Relaxed crystal structures

MgGeSeCl2 (P3m1), relaxed in r2SCAN:
{"group": "P3m1", "cell": {"a": 3.641, "c": 11.377}, "sites": [["Mg", "1a", 0, 0, 0], ["Cl", "1b", "1/3", "2/3", 0.1207], ["Cl", "1c", "2/3", "1/3", 0.8806], ["Ge", "1c", "2/3", "1/3", 0.4461], ["Se", "1a", 0, 0, 0.5712]]}

Cs2MgGeCl6 (Amm2), relaxed in r2SCAN:
{"group": "Amm2", "cell": {"a": 10.367, "b": 7.431, "c": 7.433}, "sites": [["Cs", "4c", 0.242, 0, 0], ["Mg", "2a", 0, 0, 0.4976], ["Ge", "2b", 0.5, 0, 0.4874], ["Cl", "4c", 0.2375, 0, 0.5017], ["Cl", "4d", 0, 0.2498, 0.2497], ["Cl", "4e", 0.5, 0.2312, 0.2726]]}

MgGaGeN3 (Cm), relaxed in r2SCAN:
{"group": "Cm", "cell": {"a": 5.581, "b": 9.663, "c": 5.175, "beta": 89.82}, "sites": [["Ge", "2a", 0.3333, 0, 0], ["Ga", "4b", 0.3339, 0.3332, 0.0024], ["Ge", "2a", 0.6656, 0, 0.4782], ["Mg", "4b", 0.664, 0.3334, 0.4881], ["N", "2a", 0.3553, 0, 0.3557], ["N", "4b", 0.3191, 0.3447, 0.3707], ["N", "2a", 0.6539, 0, 0.8548], ["N", "4b", 0.6732, 0.3395, 0.8914]]}

MgGe2SeCl4 (P3m1), relaxed in r2SCAN:
{"group": "P3m1", "cell": {"a": 3.714, "c": 17.59}, "sites": [["Mg", "1a", 0, 0, 0], ["Ge", "1c", "2/3", "1/3", 0.2833], ["Ge", "1a", 0, 0, 0.6474], ["Se", "1a", 0, 0, 0.3629], ["Cl", "1c", "2/3", "1/3", 0.5585], ["Cl", "1b", "1/3", "2/3", 0.7369], ["Cl", "1c", "2/3", "1/3", 0.9242], ["Cl", "1b", "1/3", "2/3", 0.0766]]}

Mg2GeSeBr2Cl2 (P3m1), relaxed in r2SCAN:
{"group": "P3m1", "cell": {"a": 3.719, "c": 17.789}, "sites": [["Mg", "1a", 0, 0, 0], ["Mg", "1a", 0, 0, 0.6624], ["Ge", "1c", "2/3", "1/3", 0.2956], ["Se", "1a", 0, 0, 0.3743], ["Br", "1b", "1/3", "2/3", 0.0872], ["Br", "1c", "2/3", "1/3", 0.5758], ["Cl", "1b", "1/3", "2/3", 0.7379], ["Cl", "1c", "2/3", "1/3", 0.9253]]}

Mg2GeSeBrCl3 (P3m1), relaxed in r2SCAN:
{"group": "P3m1", "cell": {"a": 3.681, "c": 17.608}, "sites": [["Mg", "1a", 0, 0, 0], ["Mg", "1a", 0, 0, 0.6567], ["Ge", "1c", "2/3", "1/3", 0.3014], ["Se", "1a", 0, 0, 0.3815], ["Br", "1b", "1/3", "2/3", 0.0889], ["Cl", "1b", "1/3", "2/3", 0.7339], ["Cl", "1c", "2/3", "1/3", 0.9238], ["Cl", "1c", "2/3", "1/3", 0.5804]]}

Mg2GeSeBrCl3 (P-3m1), relaxed in r2SCAN:
{"group": "P-3m1", "cell": {"a": 3.681, "c": 35.262}, "sites": [["Mg", "2c", 0, 0, 0.0857], ["Mg", "2c", 0, 0, 0.4142], ["Ge", "2d", "1/3", "2/3", 0.7633], ["Se", "2c", 0, 0, 0.2767], ["Br", "2d", "1/3", "2/3", 0.1299], ["Cl", "2d", "1/3", "2/3", 0.9526], ["Cl", "2d", "1/3", "2/3", 0.6241], ["Cl", "2d", "1/3", "2/3", 0.4525]]}

MgZnGeSeBrCl3 (P3m1), relaxed in r2SCAN:
{"group": "P3m1", "cell": {"a": 3.649, "c": 17.595}, "sites": [["Mg", "1a", 0, 0, 0], ["Zn", "1a", 0, 0, 0.657], ["Ge", "1c", "2/3", "1/3", 0.288], ["Se", "1a", 0, 0, 0.3688], ["Br", "1c", "2/3", "1/3", 0.5716], ["Cl", "1b", "1/3", "2/3", 0.7329], ["Cl", "1c", "2/3", "1/3", 0.9229], ["Cl", "1b", "1/3", "2/3", 0.0779]]}

ZnBrCl (I212121), relaxed in r2SCAN:
{"group": "I2_12_12_1", "cell": {"a": 5.812, "b": 5.669, "c": 10.318}, "sites": [["Zn", "4c", 0, 0.25, 0.1277], ["Cl", "4a", 0.2194, 0, 0.25], ["Br", "4b", 0.25, 0.4974, 0]]}

MgZnGeSeBrCl3 (P3m1), relaxed in HSEsol:
{"group": "P3m1", "cell": {"a": 3.611, "c": 17.812}, "sites": [["Mg", "1a", 0, 0, 0], ["Zn", "1a", 0, 0, 0.6477], ["Ge", "1c", "2/3", "1/3", 0.2858], ["Se", "1a", 0, 0, 0.3653], ["Br", "1c", "2/3", "1/3", 0.5638], ["Cl", "1b", "1/3", "2/3", 0.722], ["Cl", "1c", "2/3", "1/3", 0.924], ["Cl", "1b", "1/3", "2/3", 0.0766]]}

MgZnGeSeBrCl3 (Pm), relaxed in r2SCAN:
{"group": "Pm", "cell": {"a": 6.328, "b": 3.677, "c": 18.764, "beta": 93.15}, "sites": [["Mg", "1a", 0, 0, 0], ["Mg", "1b", 0.5, 0.5, 0.0003], ["Zn", "1a", 0.352, 0, 0.5815], ["Zn", "1a", 0.8709, 0, 0.6969], ["Ge", "1a", 0.7121, 0, 0.2698], ["Ge", "1b", 0.2144, 0.5, 0.2697], ["Se", "1a", 0.0587, 0, 0.3448], ["Se", "1b", 0.5598, 0.5, 0.3458], ["Br", "1a", 0.7322, 0, 0.5751], ["Br", "1a", 0.2533, 0, 0.7037], ["Cl", "1b", 0.7624, 0.5, 0.7575], ["Cl", "1b", 0.2221, 0.5, 0.5218], ["Cl", "1a", 0.3448, 0, 0.0729], ["Cl", "1b", 0.8457, 0.5, 0.0728], ["Cl", "1a", 0.6544, 0, 0.9282], ["Cl", "1b", 0.1552, 0.5, 0.9277]]}
